Relaxed point defects in SrYScO4 (Pnma)

Each is one defect in a periodic cell, named by the atoms that it adds and removes. Nearby atoms may have rearranged, and its site needn't be the most stable one. Unless it was free, the lattice is the bulk crystal's, which may come from another functional.

One interstitial K atom (KO48Sc12Sr12Y12, charge +1), loosely relaxed in r2SCAN:
85
Lattice="9.7787 0 0 0 9.8994 0 0 0 11.6748" pbc="T T T"
O 1.182 2.471 0.138
O 1.123 9.36 0.115
O 1.084 5.402 0.187
Sr 2.111 7.337 0.442
O 4.098 5.833 0.922
O 4.106 9.081 0.877
O 4.145 2.505 0.967
Sc 9.06 2.481 1.222
Sc 9.104 5.7 1.236
Sc 9.115 9.125 1.194
Y 5.676 0.82 1.324
Y 5.712 4.133 1.33
Y 5.663 7.434 1.315
Sr 2.362 0.94 1.678
Sr 2.447 4.19 1.853
O 7.102 5.814 1.94
O 7.106 9.064 1.921
O 7.069 2.467 2.016
O 0.136 7.442 2.274
O 9.703 0.819 2.418
O 9.653 4.116 2.454
K 2.896 7.938 2.796
O 4.83 4.152 3.449
O 4.798 0.76 3.475
O 5.028 7.431 3.606
O 2.234 2.476 3.873
Sr 7.347 7.429 4.05
Sr 7.33 0.849 4.059
Sr 7.336 4.125 4.071
O 2.261 5.778 4.085
Y 0.824 4.121 4.548
Y 0.782 0.868 4.554
Sc 4.232 2.493 4.631
Y 0.756 7.416 4.575
Sc 4.303 5.764 4.716
O 2.209 9.139 4.691
O 9.027 9.075 4.842
O 9.019 2.503 4.921
O 9.048 5.782 4.863
Sc 4.372 9.164 4.878
O 6.12 2.5 5.7
O 6.213 5.756 5.761
O 6.234 9.119 5.793
O 3.843 0.912 6.125
O 3.77 4.114 6.062
O 3.861 7.395 6.147
O 0.693 4.144 6.742
O 0.653 0.862 6.755
O 0.624 7.419 6.831
Sc 5.617 4.108 7.123
Y 8.833 5.751 7.076
Y 8.804 9.125 7.054
Sc 5.628 0.91 7.197
Y 8.937 2.497 7.159
Sc 5.644 7.411 7.187
Sr 2.401 9.12 7.413
Sr 2.435 5.758 7.524
Sr 2.453 2.492 7.59
O 7.567 0.873 7.924
O 7.554 4.117 7.912
O 7.621 7.434 7.976
O 5.008 2.513 8.349
O 5.029 5.773 8.299
O 5.024 9.088 8.293
O 0.018 5.671 9.137
O 9.777 9.212 9.102
O 0.062 2.49 9.214
O 2.672 0.851 9.604
O 2.675 4.145 9.613
O 2.553 7.414 9.718
Sr 7.308 2.491 9.946
Sc 0.409 7.462 9.87
Sr 7.35 5.745 9.962
Sr 7.317 9.125 9.96
Y 4.136 5.737 10.283
Y 4.082 9.132 10.266
Sc 0.659 0.887 10.37
Y 4.003 2.496 10.403
Sc 0.677 4.066 10.398
O 5.552 0.851 10.773
O 5.567 4.133 10.789
O 5.599 7.434 10.758
O 8.744 7.436 11.334
O 8.549 0.87 11.491
O 8.52 4.082 11.521

One interstitial K atom (KO48Sc12Sr12Y12, charge -1), loosely relaxed in r2SCAN:
85
Lattice="9.7787 0 0 0 9.8994 0 0 0 11.6748" pbc="T T T"
O 1.266 2.484 0.137
O 1.266 5.767 0.145
Sc 8.197 9.09 0.467
O 4.187 2.496 0.927
O 4.194 5.753 0.926
O 4.168 9.071 1.045
Y 5.754 0.769 1.246
Y 5.769 7.485 1.244
Sc 9.13 2.525 1.268
Y 5.752 4.125 1.302
Sc 9.136 5.715 1.276
Sr 2.538 0.937 1.815
Sr 2.441 4.123 1.768
Sr 2.557 7.301 1.829
O 7.116 2.463 1.989
O 7.119 5.783 1.992
K 0.237 9.046 2.169
O 7.253 9.075 2.264
O 9.703 4.114 2.434
O 0.089 1.376 2.694
O 0.103 6.831 2.722
O 4.82 0.844 3.39
O 4.882 4.123 3.409
O 4.82 7.404 3.388
O 2.232 9.074 3.816
O 2.309 2.549 3.916
O 2.318 5.698 3.925
Sr 7.418 0.858 4.088
Sr 7.356 4.123 4.099
Sr 7.421 7.386 4.094
Y 0.794 4.13 4.515
Sc 4.277 9.074 4.515
Sc 4.266 2.499 4.584
Sc 4.272 5.748 4.586
Y 0.974 0.903 4.679
Y 0.985 7.348 4.692
O 9.211 9.071 4.904
O 9.085 2.498 5.03
O 9.08 5.747 5.043
O 6.087 9.074 5.619
O 6.109 2.473 5.662
O 6.109 5.775 5.665
O 3.682 0.831 5.967
O 3.783 4.124 6.03
O 3.677 7.42 5.966
O 0.755 4.126 6.78
O 0.731 0.819 6.873
O 0.732 7.429 6.881
Sc 5.555 0.849 7.028
Sc 5.554 7.403 7.03
Sc 5.585 4.126 7.108
Y 8.958 2.488 7.198
Y 8.955 5.763 7.207
Y 8.981 9.073 7.187
Sr 2.482 2.5 7.573
Sr 2.484 5.751 7.578
Sr 2.536 9.076 7.573
O 7.538 0.829 7.797
O 7.535 7.423 7.802
O 7.572 4.124 7.899
O 4.98 2.476 8.24
O 4.978 5.774 8.239
O 4.94 9.075 8.203
O 0.091 2.489 9.253
O 0.086 5.768 9.264
O 9.714 9.075 9.355
O 2.647 0.868 9.548
O 2.657 4.126 9.585
O 2.648 7.383 9.553
Sr 6.912 9.079 9.655
Sr 7.318 2.48 9.928
Sr 7.328 5.778 9.941
Sc 0.726 0.844 10.389
Y 4.016 2.49 10.362
Sc 0.69 4.126 10.414
Y 4.021 5.76 10.362
Sc 0.728 7.411 10.4
Y 3.789 9.076 10.531
O 5.422 0.861 10.675
O 5.596 4.126 10.735
O 5.431 7.388 10.675
O 8.599 1.006 11.45
O 8.608 4.126 11.473
O 8.609 7.262 11.479
O 1.61 9.077 11.601

One interstitial K atom (KO48Sc12Sr12Y12, atomic moments summing to 0.8 μB), loosely relaxed in r2SCAN:
85
Lattice="9.7787 0 0 0 9.8994 0 0 0 11.6748" pbc="T T T"
O 1.256 2.48 0.149
O 1.256 5.767 0.152
Sc 8.236 9.079 0.373
O 4.187 2.494 0.93
O 4.19 5.755 0.93
O 4.175 9.073 1.048
Y 5.69 0.829 1.312
Sc 9.134 2.535 1.277
Y 5.762 4.124 1.302
Sc 9.137 5.708 1.28
Y 5.696 7.421 1.31
Sr 2.493 0.933 1.81
Sr 2.441 4.124 1.772
Sr 2.501 7.312 1.817
O 7.106 2.456 1.997
O 7.107 5.791 1.998
O 7.182 9.075 2.086
K 0.16 9.062 2.195
O 9.693 4.119 2.44
O 0.079 1.39 2.708
O 0.087 6.84 2.719
O 4.812 0.848 3.395
O 4.875 4.124 3.403
O 4.812 7.402 3.394
O 2.212 9.074 3.799
O 2.309 2.552 3.911
O 2.312 5.696 3.915
Sr 7.426 0.856 4.094
Sr 7.354 4.123 4.109
Sr 7.427 7.39 4.098
Y 0.789 4.126 4.519
Sc 4.254 9.074 4.522
Sc 4.257 2.511 4.59
Sc 4.259 5.738 4.591
Y 0.985 0.909 4.686
Y 0.989 7.341 4.692
O 9.204 9.073 4.888
O 9.078 2.492 5.035
O 9.076 5.755 5.041
O 6.077 9.074 5.595
O 6.108 2.47 5.657
O 6.108 5.779 5.658
O 3.675 0.828 5.962
O 3.786 4.125 6.036
O 3.672 7.423 5.961
O 0.762 4.125 6.781
O 0.743 0.816 6.878
O 0.743 7.432 6.882
Sc 5.556 0.853 7.005
Sc 5.555 7.398 7.007
Sc 5.594 4.126 7.111
Y 8.965 2.489 7.198
Y 8.964 5.76 7.202
Y 9.007 9.074 7.173
Sr 2.484 2.502 7.581
Sr 2.484 5.748 7.583
Sr 2.551 9.075 7.577
O 7.541 0.818 7.775
O 7.539 7.431 7.777
O 7.575 4.124 7.899
O 4.997 2.466 8.249
O 4.995 5.784 8.249
O 4.95 9.075 8.197
O 0.107 2.491 9.255
O 0.104 5.76 9.26
O 9.698 9.074 9.37
O 2.671 0.863 9.571
O 2.689 4.125 9.62
O 2.67 7.387 9.574
Sr 6.917 9.077 9.565
Sr 7.345 2.482 9.933
Sr 7.348 5.77 9.938
Sc 0.738 0.854 10.382
Y 4.054 2.483 10.351
Sc 0.706 4.125 10.427
Y 4.056 5.767 10.352
Sc 0.738 7.398 10.387
Y 3.794 9.075 10.55
O 5.478 0.817 10.745
O 5.612 4.125 10.74
O 5.481 7.433 10.744
O 8.621 1.006 11.451
O 8.608 4.124 11.475
O 8.624 7.249 11.463
O 1.553 9.076 11.627
